Relaxed surfaces of Ti3In (P63/mmc)

Miller indices refer to the conventional cell with roughly a = 5.9 Å, c = 4.7 Å. A slab's termination, or an adsorbate's site, needn't be the most stable one. Unless it was free, the lattice is the bulk crystal's, which may come from another functional.

A (0001) slab (6 In and 18 Ti atoms), relaxed in r2SCAN:
24
Lattice="5.9 0 0 -2.95 5.1095 0 0 0 26.6274" pbc="T T F"
In 2.95 1.703 7.195
Ti 0 1.723 7.453
Ti -1.458 4.248 7.453
Ti 1.458 4.248 7.453
Ti 1.462 0.844 9.67
Ti 4.438 0.844 9.67
Ti 2.95 3.422 9.67
In 0 3.406 9.795
In 2.95 1.703 12.088
Ti 0 1.687 12.156
Ti -1.489 4.266 12.156
Ti 1.489 4.266 12.156
Ti 1.461 0.843 14.472
Ti 4.439 0.843 14.472
In 0 3.406 14.539
Ti 2.95 3.423 14.472
In 2.95 1.703 16.832
Ti 0 1.688 16.957
Ti -1.488 4.266 16.957
Ti 1.488 4.266 16.957
Ti 1.492 0.862 19.175
Ti 4.408 0.862 19.175
Ti 2.95 3.386 19.175
In 0 3.406 19.433

A (10-10) slab (6 In and 18 Ti atoms), relaxed in r2SCAN:
24
Lattice="4.771 0 0 0 5.9 0 0 0 28.3254" pbc="T T F"
In 3.578 0 7.288
Ti 3.578 2.95 7.407
Ti 1.193 1.527 8.232
Ti 1.193 4.373 8.232
Ti 3.578 1.507 9.906
Ti 3.578 4.393 9.906
In 1.193 0 10.735
Ti 1.193 2.95 10.757
Ti 3.578 0 12.464
In 3.578 2.95 12.474
Ti 1.193 1.459 13.311
Ti 1.193 4.441 13.311
Ti 3.578 1.459 15.014
Ti 3.578 4.441 15.014
Ti 1.193 0 15.861
In 1.193 2.95 15.851
In 3.578 0 17.59
Ti 3.578 2.95 17.569
Ti 1.193 1.507 18.42
Ti 1.193 4.393 18.42
Ti 3.578 1.527 20.093
Ti 3.578 4.373 20.093
Ti 1.193 2.95 20.918
In 1.193 0 21.037

A (20-21) slab (10 In and 30 Ti atoms), relaxed in r2SCAN:
40
Lattice="5.9 0 0 2.95 10.8239 0 0 0 24.1042" pbc="T T F"
In 2.95 0.321 7.261
Ti 5.9 0.256 7.446
Ti 4.47 5.673 7.484
Ti 7.33 5.673 7.484
In 2.95 8.155 7.592
Ti 1.393 2.731 7.803
Ti 4.507 2.731 7.803
Ti 5.9 8.12 7.878
In 2.95 4.452 9.616
Ti 5.9 4.489 9.593
Ti 4.408 9.877 9.562
Ti 7.392 9.877 9.562
Ti 2.95 1.556 9.975
In 5.9 1.56 10.032
Ti 4.404 6.957 9.974
Ti 7.396 6.957 9.974
Ti 5.9 8.659 11.806
Ti 1.509 3.253 11.868
Ti 4.391 3.253 11.868
In 2.95 8.665 11.854
Ti 1.509 0.335 12.236
Ti 4.391 0.335 12.236
In 5.9 5.747 12.25
Ti 2.95 5.753 12.298
Ti 2.95 2.032 14.129
In 5.9 2.028 14.073
Ti 4.446 7.455 14.13
Ti 7.354 7.455 14.13
Ti 1.458 4.535 14.542
Ti 4.442 4.535 14.542
Ti 2.95 9.923 14.512
In 5.9 9.959 14.488
Ti 2.95 6.292 16.226
Ti 1.393 0.857 16.302
Ti 4.507 0.857 16.302
In 5.9 6.257 16.512
Ti 4.38 8.739 16.62
Ti 7.42 8.739 16.62
Ti 5.9 3.332 16.658
In 2.95 3.267 16.843

A (30-31) slab (14 In and 42 Ti atoms), relaxed in r2SCAN:
56
Lattice="5.9 0 0 2.95 15.1976 0 0 0 25.1262" pbc="T T F"
In 5.9 2.268 7.304
Ti 4.434 14.968 7.506
Ti 7.366 14.968 7.506
Ti 2.95 2.082 7.66
In 2.95 9.655 7.984
Ti 5.9 9.594 8.2
Ti 4.506 12.104 8.229
Ti 7.294 12.104 8.229
In 5.9 6.68 8.77
Ti 2.95 6.79 8.943
Ti 1.496 4.133 9.035
Ti 4.404 4.133 9.035
In 2.95 14.027 9.799
Ti 5.9 14.101 9.762
Ti 1.423 1.352 9.85
Ti 4.477 1.352 9.85
Ti 4.431 8.687 10.425
Ti 7.369 8.687 10.425
Ti 2.95 11.216 10.542
In 5.9 11.24 10.586
Ti 1.503 5.854 11.256
Ti 4.397 5.854 11.256
Ti 2.95 3.279 11.359
In 5.9 3.338 11.426
Ti 4.397 13.17 12.183
Ti 7.403 13.17 12.183
In 2.95 0.498 12.268
Ti 5.9 0.495 12.293
Ti 2.95 7.831 12.834
In 5.9 7.828 12.859
Ti 4.397 10.354 12.943
Ti 7.403 10.354 12.943
In 2.95 4.988 13.7
Ti 5.9 5.047 13.767
Ti 1.447 2.472 13.87
Ti 4.453 2.472 13.87
In 5.9 12.284 14.54
Ti 2.95 12.308 14.584
Ti 4.431 14.837 14.702
Ti 7.369 14.837 14.702
Ti 1.527 6.974 15.276
Ti 4.373 6.974 15.276
In 2.95 9.496 15.327
Ti 5.9 9.422 15.364
Ti 1.454 4.193 16.091
Ti 4.446 4.193 16.091
Ti 5.9 1.536 16.183
In 2.95 1.646 16.356
Ti 4.506 11.42 16.897
Ti 7.294 11.42 16.897
Ti 5.9 13.93 16.926
In 2.95 13.868 17.142
Ti 5.9 6.244 17.466
Ti 4.434 8.556 17.62
Ti 7.366 8.556 17.62
In 2.95 6.058 17.822
